Relaxed point defects in Cu2In2Te3S (C2)

Each is one defect in a periodic cell, named by the atoms that it adds and removes. Nearby atoms may have rearranged, and its site needn't be the most stable one. Unless it was free, the lattice is the bulk crystal's, which may come from another functional.

One interstitial Ni atom (Cu32In32NiS16Te48), loosely relaxed in r2SCAN+rVV10:
129
Lattice="-10.7771 -12.0277 -5.3835 10.7771 -12.0277 5.3835 -5.3911 -12.0277 10.8094" pbc="T T T"
S -5.284 -7.857 -2.635
In -7.305 -12.28 -2.076
Te -2.791 -16.678 -1.137
Te -9.537 -13.659 -1.133
Te -2.772 -10.706 -1.141
Te -2.798 -4.646 -1.137
Cu -4.76 -15.028 -0.891
Cu -4.726 -9.082 -0.825
Te 0.063 -19.437 0.036
Te -6.737 -16.473 -0.003
Te 0.003 -13.467 0
Te -6.738 -10.484 0.025
Te -0.007 -1.436 0.007
Cu -1.991 -24.047 0.886
Cu -8.696 -21.04 0.883
Cu -1.962 -18.012 0.907
Cu -8.708 -15.024 0.891
Cu -1.961 -12.044 0.904
Cu -1.961 -6.01 0.882
Te -3.916 -19.681 1.13
Te -10.675 -16.669 1.14
Te -3.935 -13.683 1.151
Te -3.928 -7.653 1.15
In -6.135 -18.283 2.069
In 0.547 -15.309 2.068
In -6.158 -12.295 2.097
In 0.575 -9.278 2.074
In 0.58 -3.253 2.079
In 0.58 -21.248 2.156
S -1.367 -22.818 2.688
S -8.06 -19.822 2.688
S -1.363 -16.826 2.737
S -8.087 -13.827 2.717
S -1.353 -10.806 2.702
S -1.351 -4.784 2.691
In 3.408 -18.478 3.176
In -3.29 -21.298 3.321
In -9.966 -18.273 3.318
In -3.289 -15.285 3.339
In 3.455 -12.285 3.303
In -3.284 -9.275 3.32
In 3.463 -6.259 3.304
Te -5.53 -22.679 4.245
Te -12.258 -19.624 4.176
Te 1.233 -13.681 4.235
Te 7.987 -10.645 4.243
Te 1.241 -7.652 4.244
Te -5.505 -16.686 4.27
Te -5.498 -10.672 4.269
Te 1.197 -19.719 4.381
Cu -0.725 -24.032 4.488
Cu -7.518 -21.048 4.523
Cu -0.74 -18.044 4.544
Cu 5.965 -15.076 4.487
Cu -7.471 -15.039 4.534
Cu -0.727 -12.035 4.505
Cu 6.009 -9.012 4.494
Cu -0.724 -6.001 4.497
Te 3.973 -16.563 5.238
Te -2.708 -25.473 5.354
Te -9.554 -22.415 5.392
Te -2.707 -19.499 5.411
Te -9.428 -16.504 5.438
Te -2.694 -13.477 5.412
Te 4.044 -10.47 5.378
Te -2.688 -7.467 5.389
Cu -4.689 -30.087 6.188
Cu 2.084 -15.053 6.248
Cu -11.398 -27.053 6.305
Cu -4.681 -24.032 6.271
Cu -11.606 -20.859 6.349
Cu -4.663 -18.037 6.298
Cu -4.671 -12.037 6.29
Cu 2.07 -21.098 6.364
Te -6.672 -25.656 6.5
Te -6.617 -19.699 6.535
Te 6.821 -13.684 6.492
Te 0.122 -10.667 6.516
Te -13.415 -22.663 6.583
Te 0.093 -22.731 6.56
Te 0.097 -16.67 6.556
Te -6.638 -13.677 6.554
In -2.101 -27.257 7.433
In -8.889 -24.246 7.437
In 4.591 -18.281 7.381
In -2.131 -9.318 7.446
In -2.115 -21.31 7.485
In -8.817 -18.314 7.512
In -2.12 -15.28 7.502
In 4.617 -12.287 7.457
S -4.115 -28.726 7.909
S -10.765 -25.831 8.11
S -4.046 -22.838 8.095
S 2.705 -19.824 8.123
S -4.047 -16.817 8.109
S 2.682 -13.817 8.059
S -4.048 -10.831 8.107
In -6.024 -27.239 8.701
In 0.764 -24.329 8.742
In -5.97 -21.303 8.724
In 0.768 -18.299 8.72
In -5.969 -15.281 8.738
In 7.489 -15.283 8.681
In 0.773 -12.266 8.709
Cu -3.452 -29.878 9.639
Te 5.252 -16.682 9.57
Te -1.467 -25.711 9.669
Te -1.457 -19.687 9.658
Te -1.449 -13.653 9.67
Cu -3.42 -24.044 9.91
Cu 3.316 -21.053 9.927
Cu -3.422 -18.037 9.919
Cu 3.302 -15.029 9.875
Cu -3.425 -12.022 9.932
Te 1.344 -22.5 10.802
Te -5.388 -19.493 10.803
Te 1.344 -16.483 10.796
Ni -2.909 -31.16 11.605
Cu -0.596 -27.067 11.682
Cu -0.625 -21.043 11.686
Te -2.625 -28.676 11.85
Te -2.591 -22.691 11.938
Te -2.591 -16.669 11.939
Te 4.151 -19.699 11.951
In 1.924 -24.303 12.888
In 1.932 -18.292 12.873
S -0.006 -25.843 13.495
S -0.002 -19.82 13.493
In 4.847 -21.288 14.15

One interstitial O atom (Cu12In12OS6Te18, charge -2), loosely relaxed in r2SCAN+rVV10:
49
Lattice="4.0408 -9.0208 5.3941 4.0408 9.0208 5.3941 -5.3911 0 10.8094" pbc="T T T"
Te 1.224 4.342 4.217
Te 1.244 -1.648 4.25
Cu -0.651 0.093 4.523
Cu 2.115 3.003 6.222
Cu 2.149 -2.971 6.294
Te 0.277 -4.644 6.649
Te 0.154 1.375 6.612
In 4.706 -6.313 7.404
In 4.631 5.775 7.43
In 4.649 -0.263 7.546
S 2.775 4.223 7.997
S 2.761 -7.807 8.051
S 2.747 -1.83 8.139
In 0.825 -6.325 8.745
In 0.722 -0.412 8.717
In 0.88 5.6 9.071
Te -1.546 -1.796 9.488
Te 5.11 1.449 9.693
Cu -3.342 0.01 9.934
Cu 3.346 -3.001 10.004
Cu 3.004 3.266 10.107
Te 1.347 -4.49 10.8
Te 1.345 1.33 10.795
O 1.349 4.407 10.796
Te 1.352 7.816 10.794
Cu -0.314 3.267 11.483
Cu -0.654 -3.003 11.591
Cu 6.035 0.011 11.646
Te -2.42 1.448 11.892
Te 4.243 -1.796 12.105
In 1.821 5.599 12.521
In 1.872 -6.329 12.852
In 1.976 -0.414 12.872
S -0.052 -1.825 13.45
S -0.071 -7.809 13.529
S -0.077 4.219 13.593
In -1.95 -0.253 14.045
In -2.012 -6.313 14.186
In -1.934 5.772 14.163
Te 2.422 -4.639 14.94
Te 2.544 1.373 14.972
Cu 0.543 -2.969 15.296
Cu 0.584 3 15.366
Te -1.349 -4.468 16.199
Te -1.347 1.477 16.203
Te -1.348 7.642 16.199
Cu 3.349 0.09 17.055
Te 1.458 -1.651 17.339
Te 1.469 4.341 17.374

One interstitial O atom (Cu12In12OS6Te18), loosely relaxed in r2SCAN+rVV10:
49
Lattice="4.0408 -9.0208 5.3941 4.0408 9.0208 5.3941 -5.3911 0 10.8094" pbc="T T T"
Te 1.217 -1.675 4.274
Te 1.212 4.374 4.255
Cu -0.628 0.078 4.386
Te 4.017 -4.384 5.415
Te 4.025 1.507 5.376
Te 4.044 7.541 5.402
Cu 2.085 2.976 6.229
Cu 2.035 -2.992 6.37
Te 0.077 1.365 6.544
In 4.642 -6.235 7.437
In 4.65 -0.302 7.444
In 4.607 5.726 7.479
S 2.701 -7.721 8.032
S 2.742 4.111 8.073
S 2.694 -1.771 8.158
In 0.737 -6.262 8.714
In 0.687 -0.308 8.728
In 0.704 5.432 8.695
Te -1.507 -1.748 9.66
Te 5.26 1.275 9.666
Te -1.574 4.234 9.66
Cu -3.42 -0.044 9.878
Cu 3.318 2.914 9.91
Cu 3.32 -2.963 9.998
O 1.085 6.051 10.665
Te 1.33 -4.457 10.795
Te 1.316 1.509 10.801
Te 1.529 8.022 11.059
Cu -0.647 -3.027 11.707
Cu 6.14 -0.033 11.698
Cu -0.671 2.924 11.71
Te -2.625 1.295 11.941
Te 4.137 4.349 11.9
Te 4.213 -1.696 12.102
In 1.858 5.679 12.749
In 1.829 -6.316 12.845
In 1.939 -0.282 12.891
S 0.006 -1.799 13.493
S -0.064 4.2 13.482
S -0.11 -7.758 13.57
In -1.947 -0.31 14.112
In -1.95 5.752 14.123
In -2.011 -6.235 14.205
Te 2.532 1.397 15.041
Cu 0.624 -3.016 15.293
Cu 0.565 3.02 15.302
Cu 3.393 0.089 17.104
Te 1.518 -1.66 17.307
Te 1.432 4.332 17.36

One interstitial O atom (Cu12In12OS6Te18, charge -1, atomic moments summing to 0.8 μB), loosely relaxed in r2SCAN+rVV10:
49
Lattice="4.0408 -9.0208 5.3941 4.0408 9.0208 5.3941 -5.3911 0 10.8094" pbc="T T T"
Te 1.262 -1.61 4.235
Te 1.226 4.349 4.231
Cu -0.673 0.082 4.525
Cu 2.096 2.999 6.24
Cu 2.154 -2.944 6.268
Te 0.13 1.369 6.61
Te 0.286 -4.617 6.651
In 4.733 -6.289 7.405
In 4.644 5.795 7.436
In 4.607 -0.239 7.537
S 2.788 -7.801 8.05
S 2.78 4.227 8.004
S 2.736 -1.827 8.138
In 0.84 -6.332 8.741
In 0.696 -0.432 8.699
In 0.878 5.575 9.063
Te -1.562 -1.805 9.495
Te 5.094 1.444 9.721
Cu -3.351 0.006 9.921
Cu 3.34 -2.999 9.998
Cu 3.039 3.259 10.109
Te 1.344 -4.488 10.797
Te 1.349 1.294 10.793
O 1.353 4.3 10.794
Te 1.349 7.763 10.796
Cu -0.338 3.261 11.474
Cu -0.653 -3 11.596
Cu 6.042 0.002 11.674
Te -2.398 1.446 11.871
Te 4.255 -1.807 12.097
In 1.823 5.573 12.529
In 1.854 -6.335 12.851
In 1.999 -0.431 12.891
S -0.095 -7.803 13.537
S -0.039 -1.827 13.451
S -0.086 4.224 13.58
In -1.908 -0.235 14.052
In -2.037 -6.287 14.184
In -1.95 5.791 14.153
Te 2.418 -4.619 14.935
Te 2.566 1.368 14.978
Cu 0.549 -2.949 15.319
Cu 0.599 2.999 15.346
Te -1.346 -4.456 16.198
Te -1.348 1.51 16.201
Te -1.351 7.64 16.199
Cu 3.367 0.081 17.061
Te 1.438 -1.614 17.353
Te 1.462 4.348 17.36

One interstitial C atom (CCu12In12S6Te18, charge +2), loosely relaxed in r2SCAN+rVV10:
49
Lattice="4.0408 -9.0208 5.3941 4.0408 9.0208 5.3941 -5.3911 0 10.8094" pbc="T T T"
Te 1.305 -1.762 4.251
Te 1.282 4.404 4.321
Cu -0.766 -0.303 4.392
Te 4.03 1.592 5.453
Cu 2.013 2.944 6.326
Cu 2.077 -3.04 6.356
Te 0.063 1.265 6.438
In 5.047 -5.939 7.322
In 4.624 5.687 7.448
In 4.64 -0.272 7.481
S 2.665 -7.057 7.98
C 2.692 -8.76 8.111
S 2.688 -1.77 8.102
S 2.689 4.198 8.094
In 0.734 -0.255 8.697
In 0.757 5.689 8.752
In 0.358 -5.928 8.883
Te -1.477 4.329 9.649
Te -1.459 -1.678 9.669
Te 5.307 1.282 9.71
Cu 3.334 -3.006 9.864
Cu -3.37 0.017 9.85
Cu 3.355 2.957 9.871
Te 1.348 1.594 10.74
Te 1.223 7.567 10.796
Te 1.364 -4.343 10.906
Cu -0.609 3.025 11.707
Cu -0.654 -2.984 11.763
Cu 6.144 -0.188 11.782
Te -2.497 1.293 11.921
Te 4.1 4.403 11.881
Te 4.107 -1.714 11.965
In 1.905 -0.208 12.807
In 1.964 -6.31 12.85
In 1.89 5.79 12.855
S 0 -7.763 13.5
S -0.001 -1.709 13.498
S -0.011 4.249 13.51
In -1.954 -6.299 14.149
In -1.914 -0.219 14.202
In -1.903 5.809 14.164
Te 2.506 1.299 15.091
Cu 0.654 -2.983 15.232
Cu 0.6 3.017 15.302
Te -1.346 -4.357 16.106
Te -1.245 7.596 16.232
Cu 3.355 0.011 17.161
Te 1.449 -1.684 17.334
Te 1.47 4.333 17.349

One interstitial C atom (CCu12In12S6Te18, charge +4), loosely relaxed in r2SCAN+rVV10:
49
Lattice="4.0408 -9.0208 5.3941 4.0408 9.0208 5.3941 -5.3911 0 10.8094" pbc="T T T"
Te 1.252 -1.689 4.355
Cu -0.752 -0.119 4.571
Te 4.014 1.641 5.365
Te 4.086 -4.377 5.602
Te 4.141 7.67 5.617
Cu 2.039 -2.957 6.434
Te 0.103 1.429 6.435
Cu 2.176 2.793 6.655
In 4.372 -6.69 7.397
In 4.525 -0.134 7.47
In 4.693 5.704 7.584
S 2.634 -1.649 8.14
S 2.466 -8.006 8.203
S 2.69 4.298 8.158
In 0.695 -0.096 8.711
In 0.706 5.789 8.725
In 0.622 -6.361 8.813
Te 5.244 -4.419 9.018
Te -1.415 -1.633 9.64
Te 5.311 1.378 9.696
Te -1.469 4.314 9.688
Cu 3.245 -2.983 9.828
Cu 3.34 3.019 9.901
Cu -3.329 -0.02 10.001
Te 1.367 -4.476 10.751
Te 1.343 1.643 10.826
Te 1.329 7.489 10.852
Cu -0.541 -2.985 11.62
Cu 6.06 -0.076 11.67
Cu -0.605 3.057 11.765
Te -2.499 -4.602 11.918
Te 4.132 -1.731 11.863
Te -2.566 1.416 11.975
Te 4.25 4.276 11.964
In 1.954 -6.236 12.844
In 1.947 -0.267 12.805
In 2.064 5.723 12.882
S -0.068 -1.687 13.39
S 0.095 4.247 13.532
S 0.109 -7.867 13.566
In -1.96 -6.53 13.779
In -2.002 -0.233 14.146
In -1.549 5.916 14.363
Cu 0.682 -3.075 14.897
Te 2.437 1.237 15.118
Cu 0.617 3.043 15.356
Cu 3.699 0.188 17.024
Te 1.167 -2.019 17.383
C 0.051 -3.732 17.865

One interstitial C atom (CCu12In12S6Te18), loosely relaxed in r2SCAN+rVV10:
49
Lattice="4.0408 -9.0208 5.3941 4.0408 9.0208 5.3941 -5.3911 0 10.8094" pbc="T T T"
Te 1.121 -1.632 4.335
Te 1.194 4.29 4.275
Cu -0.904 0.147 4.509
Te 3.921 1.513 5.446
Te 4.084 7.552 5.456
Cu 1.996 -3.067 6.329
Cu 1.986 2.961 6.359
Te 0.048 1.308 6.62
S 2.826 -7.2 7.093
In 5.103 -6.104 7.246
In 4.58 -0.36 7.424
In 4.606 5.735 7.561
S 2.655 -1.841 8.126
S 2.658 4.224 8.122
C 2.367 -7.765 8.63
In 0.748 -0.303 8.791
In 0.766 5.768 8.796
In 0.584 -6.507 8.997
Te 5.224 1.309 9.541
Te -1.464 -1.731 9.672
Te -1.447 4.358 9.706
Cu 3.264 -3.073 9.93
Cu -3.385 -0.041 9.912
Cu 3.377 3.051 9.922
Te 1.443 1.561 10.792
Te 1.272 -4.487 10.865
Te 1.325 7.54 10.898
Cu 6.072 -0.082 11.542
Cu -0.51 3.012 11.705
Cu -0.664 -3.013 11.761
Te -2.344 1.229 11.906
Te 4.135 -1.686 11.972
Te 4.184 4.196 12.089
In 1.905 -6.264 12.928
In 1.922 -0.233 12.904
In 1.976 5.64 12.891
S -0.007 -1.753 13.508
S -0.01 -7.802 13.554
S -0.029 4.214 13.551
In -1.94 -6.292 14.17
In -1.987 -0.326 14.199
In -1.942 5.722 14.242
Te 2.325 1.258 15.213
Cu 0.663 -2.966 15.281
Cu 0.467 3.011 15.39
Te -1.328 -4.342 16.121
Cu 3.386 -0.055 17.191
Te 1.458 -1.737 17.422
Te 1.415 4.349 17.389

One interstitial C atom (CCu12In12S6Te18, charge -2), loosely relaxed in r2SCAN+rVV10:
49
Lattice="4.0408 -9.0208 5.3941 4.0408 9.0208 5.3941 -5.3911 0 10.8094" pbc="T T T"
Te 1.232 -1.624 4.235
Cu -0.481 0.264 4.24
Te 1.275 4.355 4.259
Te 3.903 7.528 5.354
Te 4.061 -4.245 5.46
Te 4.101 1.327 5.624
Te -2.275 -0.702 5.742
Cu 2.265 3.047 6.279
Cu 1.981 -2.94 6.386
Te 0.26 1.447 6.5
In 4.673 -6.182 7.409
In 5.054 -0.924 7.465
In 4.557 5.789 7.454
S 2.685 -7.627 7.919
S 2.609 -1.816 8.238
S 2.673 4.254 8.152
In 0.725 -6.19 8.653
In 0.626 -0.361 8.653
In 0.646 5.586 8.967
Te -1.627 -1.809 9.519
Te -1.579 3.997 9.51
Te 5.151 1.257 9.553
Cu -3.522 -0.121 9.919
Cu 3.242 2.921 9.909
Cu 3.314 -3.054 10.014
Te 1.293 -4.493 10.82
Te 1.258 1.455 10.78
C 0.593 6.495 10.963
Cu -0.698 -2.982 11.644
Cu 6.009 0.046 11.627
Cu -0.727 2.841 11.714
Te 4.04 4.407 11.874
Te -2.676 1.209 11.97
Te 4.188 -1.744 12.122
In 1.781 -6.566 12.678
In 1.576 5.482 12.687
In 1.943 -0.298 12.866
S 0.007 -1.808 13.488
S -0.213 3.969 13.621
S -0.237 -7.68 13.75
In -2.003 5.799 13.956
In -1.881 -0.24 14.222
In -2.145 -6.146 14.341
Te 2.53 1.45 14.993
Cu 0.811 -3.064 15.236
Cu 0.477 2.917 15.485
Te 2.555 -1.94 16.893
Cu 3.598 0.491 17.088
Te 1.398 4.363 17.411

One interstitial C atom (CCu12In12S6Te18, charge -1, atomic moments summing to 0.7 μB), loosely relaxed in r2SCAN+rVV10:
49
Lattice="4.0408 -9.0208 5.3941 4.0408 9.0208 5.3941 -5.3911 0 10.8094" pbc="T T T"
Te 1.187 -1.637 4.283
Cu -0.623 0.298 4.301
Te 1.307 4.517 4.395
Te 4.125 -4.451 5.528
Cu 2.036 -3.107 6.265
Cu 2.062 3.03 6.358
S 2.576 -7.602 6.636
Te 0.109 1.371 6.59
In 4.567 -0.394 7.211
In 4.621 5.727 7.514
In 4.657 -6.307 7.809
S 2.648 -1.835 8.057
S 2.679 4.24 8.174
C 2.816 -7.507 8.352
In 0.744 -0.303 8.749
In 0.778 5.773 8.843
In 1.013 -6.381 8.952
Te 5.068 1.243 9.345
Te -1.49 -1.673 9.685
Te -1.451 4.366 9.728
Cu 3.232 -3.007 9.897
Cu -3.411 0.028 9.93
Cu 3.273 2.979 9.961
Te 1.306 1.524 10.818
Te 1.477 7.627 10.828
Te 1.279 -4.388 10.921
Cu 5.874 -0.451 11.095
Cu -0.633 2.973 11.747
Cu -0.716 -2.968 11.781
Te 3.991 -1.744 12.034
Te -2.641 1.392 11.977
Te 4.218 4.178 12.035
In 1.929 -6.241 12.93
In 2.059 5.696 12.855
In 1.897 -0.177 12.97
S -0.011 -7.768 13.539
S 0.096 4.172 13.515
S -0.019 -1.741 13.552
In -1.997 -0.281 14.088
In -1.821 5.689 14.09
In -1.969 -6.338 14.366
Te 2.625 1.398 15.125
Cu 0.606 -3.004 15.326
Cu 0.644 3.009 15.388
Te -1.41 1.575 16.121
Te -1.283 7.473 16.16
Cu 3.503 -0.004 17.111
Te 1.547 -1.671 17.338
Te 1.459 4.311 17.493

One interstitial C atom (CCu12In12S6Te18, charge +1, atomic moments summing to 0.7 μB), loosely relaxed in r2SCAN+rVV10:
49
Lattice="4.0408 -9.0208 5.3941 4.0408 9.0208 5.3941 -5.3911 0 10.8094" pbc="T T T"
Te 1.27 -1.743 4.247
Cu -0.815 -0.278 4.266
Te 1.278 4.415 4.346
Te 4.034 1.577 5.454
Cu 2.064 -3.033 6.334
Cu 2.007 2.919 6.345
Te 0.039 1.266 6.403
In 4.978 -5.92 7.358
In 4.649 -0.264 7.497
In 4.641 5.655 7.465
S 2.541 -6.878 7.652
C 2.711 -8.529 8.076
S 2.691 -1.771 8.093
S 2.694 4.173 8.112
In 0.733 -0.259 8.665
In 0.755 5.662 8.776
In 0.435 -5.903 8.892
Te -1.439 -1.677 9.684
Te 5.322 1.237 9.746
Te -1.485 4.315 9.67
Cu 3.324 -2.992 9.873
Cu -3.363 0.007 9.865
Cu 3.378 2.921 9.885
Te 1.336 1.574 10.735
Te 1.258 7.549 10.795
Te 1.358 -4.329 10.943
Cu -0.63 2.981 11.717
Cu -0.668 -2.968 11.796
Cu 6.218 -0.364 11.884
Te -2.562 1.306 11.945
Te 4.064 4.431 11.888
Te 4.102 -1.74 11.993
In 1.935 -0.182 12.828
In 1.959 -6.317 12.865
In 1.867 5.792 12.876
S 0.001 -7.783 13.509
S 0.008 -1.671 13.509
S -0.007 4.213 13.509
In -1.896 5.768 14.141
In -1.953 -6.318 14.19
In -1.945 -0.221 14.2
Te 2.561 1.328 15.09
Cu 0.677 -2.955 15.232
Cu 0.615 2.998 15.317
Te -1.327 -4.319 16.093
Te -1.217 7.515 16.21
Cu 3.389 -0.003 17.145
Te 1.462 -1.674 17.338
Te 1.49 4.311 17.373

One interstitial C atom (CCu12In12S6Te18, charge +3, atomic moments summing to 0.5 μB), loosely relaxed in r2SCAN+rVV10:
49
Lattice="4.0408 -9.0208 5.3941 4.0408 9.0208 5.3941 -5.3911 0 10.8094" pbc="T T T"
Te 1.267 -1.69 4.33
Cu -0.741 -0.123 4.582
Te 4.006 1.606 5.365
Te 4.133 -4.345 5.58
Te 4.162 7.691 5.597
Cu 2.051 -2.968 6.404
Te 0.099 1.425 6.445
Cu 2.158 2.832 6.589
In 4.347 -6.631 7.404
In 4.557 -0.152 7.481
In 4.718 5.708 7.547
S 2.646 -1.672 8.128
S 2.707 4.293 8.13
S 2.474 -8.024 8.202
In 0.715 -0.122 8.701
In 0.722 5.774 8.71
In 0.637 -6.378 8.806
Te 5.28 -4.483 9.119
Te -1.42 -1.632 9.637
Te 5.308 1.372 9.688
Te -1.49 4.349 9.653
Cu 3.256 -3.022 9.819
Cu -3.319 0.022 9.94
Cu 3.334 3.015 9.892
Te 1.357 -4.49 10.753
Te 1.32 1.66 10.804
Te 1.339 7.466 10.849
Cu -0.585 -3.018 11.619
Cu 6.062 -0.082 11.661
Cu -0.642 3.096 11.737
Te 4.134 -1.742 11.849
Te -2.589 1.426 11.959
Te 4.255 4.273 11.961
In 1.926 -6.264 12.85
In 1.953 -0.253 12.776
In 2.059 5.704 12.889
S -0.042 -1.699 13.358
S 0.04 -7.838 13.527
S 0.078 4.245 13.536
In -1.881 -6.307 14.09
In -1.977 -0.241 14.109
In -1.584 5.915 14.367
Cu 0.609 -3.044 14.972
Te 2.444 1.227 15.102
Cu 0.606 3.008 15.345
Cu 3.658 0.124 17.02
Te 1.531 4.35 17.332
Te 1.198 -1.998 17.393
C 0.07 -3.72 17.95

One interstitial N atom (Cu12In12NS6Te18, charge -3), loosely relaxed in r2SCAN+rVV10:
49
Lattice="4.0408 -9.0208 5.3941 4.0408 9.0208 5.3941 -5.3911 0 10.8094" pbc="T T T"
Te 1.338 -1.57 4.157
Cu -0.389 0.382 4.308
Te 3.866 1.609 5.375
Cu 1.954 -3.104 6.174
Cu 1.975 3.209 6.18
Te 0.012 1.602 6.569
In 4.662 -6.199 7.393
In 4.665 5.768 7.391
In 4.112 -0.202 7.493
S 2.706 -7.697 7.894
S 2.696 4.292 8.039
S 2.377 -1.895 8.085
In 0.487 -0.28 8.557
In 0.688 -6.315 8.741
In 0.962 5.978 8.846
Te 5.329 -4.509 9.47
Te -1.607 -1.771 9.59
Te 5.113 1.359 9.607
Cu 3.215 -3.05 9.848
Cu -3.527 -0.063 9.862
Cu 3.198 3.058 9.885
Te -1.14 4.989 10.484
Te 1.273 1.462 10.693
Te 1.949 7.774 10.686
Te 1.395 -4.594 10.83
Cu -0.571 -3.086 11.563
Cu 6.068 -0.026 11.574
Te 4.142 -1.728 11.907
Te -2.619 1.313 11.867
Cu -0.573 2.861 11.863
Te 3.97 4.342 11.965
N -0.41 6.304 12.091
In 1.971 -0.251 12.827
In 1.555 5.626 12.792
S -0.054 -7.979 13.372
S 0.08 -1.85 13.381
In 1.864 -5.993 13.502
S 0.096 3.76 13.831
In -1.726 5.719 13.768
In -1.955 -6.522 14.081
In -1.787 -0.27 14.061
Te 2.763 0.989 15.201
Cu 0.554 -2.921 15.346
Cu 0.797 2.566 15.592
Te -1.402 -4.519 16.049
Te -1.441 7.469 16.077
Cu 3.64 -0.745 17.268
Te 0.911 -1.408 17.398
Te 1.501 4.282 17.389

One interstitial N atom (Cu12In12NS6Te18, charge -1), loosely relaxed in r2SCAN+rVV10:
49
Lattice="4.0408 -9.0208 5.3941 4.0408 9.0208 5.3941 -5.3911 0 10.8094" pbc="T T T"
Te 1.253 4.363 4.225
Te 1.203 -1.662 4.287
Cu -0.598 0.126 4.344
Te 4.022 -4.332 5.426
Te 3.985 1.465 5.413
Cu 2.129 3.066 6.274
Cu 2.02 -2.982 6.395
Te 0.164 1.44 6.515
In 4.669 -6.231 7.396
In 4.698 -0.365 7.431
In 4.609 5.741 7.486
S 2.736 -7.73 7.963
S 2.737 4.184 8.127
S 2.719 -1.798 8.193
In 0.673 -0.331 8.644
In 0.781 -6.309 8.718
In 0.78 5.581 8.979
Te -1.545 -1.816 9.486
Te 5.253 1.262 9.633
Te -1.557 4.23 9.649
Cu -3.436 -0.097 9.844
Cu 3.309 2.898 9.906
Cu 3.355 -3.001 10.036
Te 1.344 -4.486 10.795
Te 1.297 1.469 10.766
N 0.855 6.29 10.941
Te 1.577 8.225 11.139
Cu -0.663 -3.013 11.597
Cu 6.112 -0.059 11.657
Cu -0.698 2.872 11.69
Te -2.64 1.229 11.916
Te 4.168 4.304 11.914
Te 4.235 -1.751 12.159
In 1.763 5.47 12.665
In 1.859 -6.35 12.854
In 1.959 -0.305 12.859
S 0.004 -1.823 13.427
S -0.137 4.049 13.546
S -0.14 -7.71 13.614
In -1.942 -0.338 14.11
In -1.926 5.735 14.05
In -2.024 -6.193 14.244
Te 2.51 1.42 14.991
Cu 0.639 -3.001 15.264
Cu 0.518 2.957 15.394
Te -1.365 7.505 16.177
Cu 3.382 0.257 17.082
Te 1.602 -1.633 17.255
Te 1.429 4.34 17.369

One interstitial N atom (Cu12In12NS6Te18, charge +1), loosely relaxed in r2SCAN+rVV10:
49
Lattice="4.0408 -9.0208 5.3941 4.0408 9.0208 5.3941 -5.3911 0 10.8094" pbc="T T T"
Te 1.172 -1.65 4.324
Te 1.179 4.326 4.28
Cu -0.773 0.011 4.436
Te 3.968 1.591 5.463
Cu 2.062 -3.035 6.33
Cu 2.015 3.025 6.368
Te 0.081 1.355 6.56
In 4.721 -6.159 7.361
In 4.644 -0.293 7.452
In 4.572 5.76 7.492
S 2.999 -8.065 7.688
S 2.714 -1.797 8.108
S 2.678 4.24 8.165
In 0.78 -0.289 8.73
In 0.748 5.762 8.756
N 1.941 -7.93 8.913
In 0.598 -6.259 9.051
Te 5.282 1.372 9.615
Te -1.438 -1.68 9.659
Te -1.473 4.365 9.688
Cu 3.296 -3.001 9.929
Cu -3.376 -0.025 9.866
Cu 3.351 3.04 9.972
Te 1.382 1.554 10.773
Te 1.314 -4.356 10.938
Te 1.35 7.521 10.867
Cu 6.168 -0.206 11.389
Cu -0.589 2.966 11.664
Cu -0.682 -2.943 11.771
Te -2.551 1.327 11.905
Te 4.144 -1.657 11.958
Te 4.249 4.239 12.081
In 1.916 -6.265 12.903
In 1.934 -0.207 12.892
In 1.985 5.664 12.903
S -0.004 -7.797 13.504
S -0.04 -1.691 13.531
S 0.019 4.155 13.48
In -1.915 -6.265 14.123
In -1.948 5.617 14.09
In -1.982 -0.191 14.177
Te 2.403 1.324 15.166
Cu 0.649 -2.95 15.268
Cu 0.526 3.048 15.376
Te -1.34 -4.368 16.124
Te -1.258 7.438 16.087
Cu 3.415 -0.036 17.129
Te 1.473 -1.701 17.372
Te 1.424 4.402 17.384

One interstitial N atom (Cu12In12NS6Te18, charge -2, atomic moments summing to 0.8 μB), loosely relaxed in r2SCAN+rVV10:
49
Lattice="4.0408 -9.0208 5.3941 4.0408 9.0208 5.3941 -5.3911 0 10.8094" pbc="T T T"
Te 1.26 -1.633 4.237
Te 1.224 4.315 4.241
Cu -0.608 0.133 4.515
Te 4.039 1.452 5.394
Cu 2.139 2.981 6.243
Cu 2.166 -2.956 6.276
Te 0.175 1.367 6.639
Te 0.297 -4.616 6.675
In 4.734 -6.293 7.395
In 4.658 5.78 7.418
In 4.625 -0.262 7.564
S 2.797 -7.796 8.03
S 2.815 4.229 7.981
S 2.758 -1.863 8.153
In 0.827 -6.357 8.732
In 0.718 -0.466 8.718
In 0.913 5.637 9.103
Te -1.57 -1.817 9.477
Te 5.088 1.457 9.712
Cu -3.342 0.012 9.93
Cu 3.346 -3.034 10.025
Cu 2.953 3.356 10.163
Te 1.345 -4.525 10.801
Te 1.345 1.265 10.792
N 1.352 4.344 10.797
Te 1.355 7.918 10.79
Cu -0.254 3.362 11.429
Cu -0.658 -3.033 11.569
Cu 6.033 0.011 11.653
Te -2.399 1.454 11.877
Te 4.267 -1.819 12.113
In 1.789 5.636 12.492
In 1.866 -6.366 12.864
In 1.979 -0.465 12.867
S -0.06 -1.862 13.437
S -0.111 -7.801 13.549
S -0.123 4.224 13.608
In -1.924 -0.255 14.029
In -2.042 -6.291 14.196
In -1.964 5.776 14.174
Te 2.409 -4.619 14.913
Te 2.52 1.367 14.947
Cu 0.538 -2.961 15.311
Cu 0.551 2.977 15.349
Te -1.345 -4.459 16.199
Te -1.349 7.645 16.199
Cu 3.312 0.126 17.059
Te 1.465 4.317 17.35
Te 1.442 -1.635 17.353
